Relaxed surfaces of Ta2GaC (P63/mmc)

Miller indices refer to the conventional cell with roughly a = 3.1 Å, c = 13.6 Å. A slab's termination, or an adsorbate's site, needn't be the most stable one. Unless it was free, the lattice is the bulk crystal's, which may come from another functional.

A (10-10) slab (8 C, 8 Ga and 16 Ta atoms), relaxed in RPBE:
32
Lattice="3.1377 0 0 0 13.7374 0 0 0 26.6752" pbc="T T F"
Ga 1.569 3.434 7.575
Ta 0 1.291 8.574
Ta 0 5.578 8.574
C 1.569 6.947 9.141
C 1.569 13.659 9.141
Ta 0 8.043 10.168
Ta 0 12.563 10.168
Ga 0 3.434 10.277
Ga 1.569 10.303 10.87
Ta 1.569 1.212 11.101
Ta 1.569 5.657 11.101
C 0 6.902 11.993
C 0 13.704 11.993
Ga 1.569 3.434 12.887
Ta 1.569 8.117 12.908
Ta 1.569 12.489 12.908
Ta 0 1.248 13.767
Ta 0 5.621 13.767
Ga 0 10.303 13.788
C 1.569 0.033 14.682
C 1.569 6.835 14.682
Ta 0 8.08 15.574
Ta 0 12.526 15.574
Ga 0 3.434 15.805
Ga 1.569 10.303 16.398
Ta 1.569 1.174 16.507
Ta 1.569 5.694 16.507
C 0 0.078 17.535
C 0 6.791 17.535
Ta 1.569 8.159 18.101
Ta 1.569 12.447 18.101
Ga 0 10.303 19.101

A (10-10) slab with H added as an adsorbate (16 C, 16 Ga, 1 H and 32 Ta atoms), relaxed in RPBE with the first 32 atoms held:
65
Lattice="6.2755 0 0 0 13.7374 0 0 0 26.6752" pbc="T T F"
Ga 1.569 3.434 6.325
Ga 4.707 3.434 6.325
Ta 0 1.291 7.324
Ta 3.138 1.291 7.324
Ta 0 5.578 7.324
Ta 3.138 5.578 7.324
C 1.569 6.947 7.891
C 4.707 6.947 7.891
C 1.569 13.659 7.891
C 4.707 13.659 7.891
Ta 0 8.043 8.918
Ta 3.138 8.043 8.918
Ta 0 12.563 8.918
Ta 3.138 12.563 8.918
Ga 0 3.434 9.027
Ga 3.138 3.434 9.027
Ga 1.569 10.303 9.62
Ga 4.707 10.303 9.62
Ta 1.569 1.212 9.851
Ta 4.707 1.212 9.851
Ta 1.569 5.657 9.851
Ta 4.707 5.657 9.851
C 0 6.902 10.743
C 3.138 6.902 10.743
C 0 13.704 10.743
C 3.138 13.704 10.743
Ga 1.569 3.434 11.637
Ga 4.707 3.434 11.637
Ta 1.569 8.117 11.658
Ta 4.707 8.117 11.658
Ta 1.569 12.489 11.658
Ta 4.707 12.489 11.658
Ta 0 1.249 12.509
Ta 3.138 1.247 12.513
Ta 0 5.62 12.51
Ta 3.138 5.623 12.512
Ga 0 10.302 12.53
Ga 3.138 10.302 12.539
C 1.569 0.03 13.429
C 4.706 0.03 13.429
C 1.569 6.84 13.43
C 4.707 6.84 13.43
Ta 0 8.077 14.33
Ta 3.138 8.082 14.336
Ta 0 12.527 14.324
Ta 3.138 12.522 14.329
Ga 3.138 3.431 14.547
Ga 0 3.437 14.552
Ta 1.564 1.176 15.246
Ta 4.711 1.176 15.246
Ta 1.573 5.693 15.245
Ta 4.703 5.693 15.245
Ga 1.557 10.295 15.161
Ga 4.719 10.295 15.161
C 0 0.076 16.28
C 3.138 0.098 16.278
C 0 6.768 16.257
C 3.138 6.789 16.286
Ta 1.566 8.133 16.878
Ta 4.71 8.133 16.878
Ta 1.594 12.461 16.851
Ta 4.681 12.461 16.851
Ga 3.138 10.297 17.88
Ga 0 10.486 17.865
H 0 8.629 18.115

A (10-10) slab with H added as an adsorbate (16 C, 16 Ga, 1 H and 32 Ta atoms), relaxed in RPBE with the first 32 atoms held:
65
Lattice="6.2755 0 0 0 13.7374 0 0 0 26.6752" pbc="T T F"
Ga 1.569 3.434 6.325
Ga 4.707 3.434 6.325
Ta 0 1.291 7.324
Ta 3.138 1.291 7.324
Ta 0 5.578 7.324
Ta 3.138 5.578 7.324
C 1.569 6.947 7.891
C 4.707 6.947 7.891
C 1.569 13.659 7.891
C 4.707 13.659 7.891
Ta 0 8.043 8.918
Ta 3.138 8.043 8.918
Ta 0 12.563 8.918
Ta 3.138 12.563 8.918
Ga 0 3.434 9.027
Ga 3.138 3.434 9.027
Ga 1.569 10.303 9.62
Ga 4.707 10.303 9.62
Ta 1.569 1.212 9.851
Ta 4.707 1.212 9.851
Ta 1.569 5.657 9.851
Ta 4.707 5.657 9.851
C 0 6.902 10.743
C 3.138 6.902 10.743
C 0 13.704 10.743
C 3.138 13.704 10.743
Ga 1.569 3.434 11.637
Ga 4.707 3.434 11.637
Ta 1.569 8.117 11.658
Ta 4.707 8.117 11.658
Ta 1.569 12.489 11.658
Ta 4.707 12.489 11.658
Ta 3.14 1.246 12.509
Ta 6.274 1.246 12.509
Ta 0.001 5.625 12.514
Ta 3.137 5.625 12.514
Ga 0.002 10.303 12.532
Ga 3.136 10.303 12.532
C 1.569 0.031 13.426
C 4.707 0.023 13.429
C 1.569 6.842 13.434
C 4.707 6.848 13.429
Ta 3.141 8.086 14.337
Ta 6.272 8.086 14.337
Ta 0.003 12.516 14.331
Ta 3.134 12.516 14.331
Ga 0.009 3.433 14.523
Ga 3.129 3.433 14.523
Ga 4.707 10.306 15.131
Ta 1.569 1.182 15.237
Ta 4.707 1.185 15.236
Ta 1.569 5.687 15.249
Ta 4.707 5.67 15.231
Ga 1.569 10.249 15.197
C 3.14 0.099 16.274
C 6.273 0.099 16.274
C 0.001 6.764 16.267
C 3.137 6.764 16.267
Ta 4.707 8.145 16.803
Ta 1.569 12.472 16.84
Ta 4.707 12.473 16.836
Ta 1.569 8.009 17.062
Ga 3.14 10.298 17.787
Ga 6.273 10.298 17.787
H 1.569 7.411 18.769
